Relaxed crystal structures

LiCoO2 (R-3m), relaxed in r2SCANh:
{"group": "R-3m", "cell": {"a": 2.796, "c": 13.952}, "sites": [["Co", "3a", 0, 0, 0], ["Li", "3b", 0, 0, 0.5], ["O", "6c", 0, 0, 0.2605]]}

LiCoO2 (Fd-3m), relaxed in r2SCAN:
{"group": "Fd-3m", "origin": 2, "cell": {"a": 7.969}, "sites": [["Li", "16c", 0, 0, 0], ["Co", "16d", 0.5, 0.5, 0.5], ["O", "32e", 0.26, 0.26, 0.26]]}

LiGaO2 (I-42d), relaxed in r2SCAN:
{"group": "I-42d", "cell": {"a": 4.45, "c": 8.656}, "sites": [["Ga", "4a", 0, 0, 0], ["Li", "4b", 0, 0, 0.5], ["O", "8d", 0.227, 0.25, 0.125]]}

LiAlO2 (I-42d), relaxed in r2SCAN:
{"group": "I-42d", "cell": {"a": 4.397, "c": 8.325}, "sites": [["Al", "4a", 0, 0, 0], ["Li", "4b", 0, 0, 0.5], ["O", "8d", 0.2071, 0.25, 0.125]]}
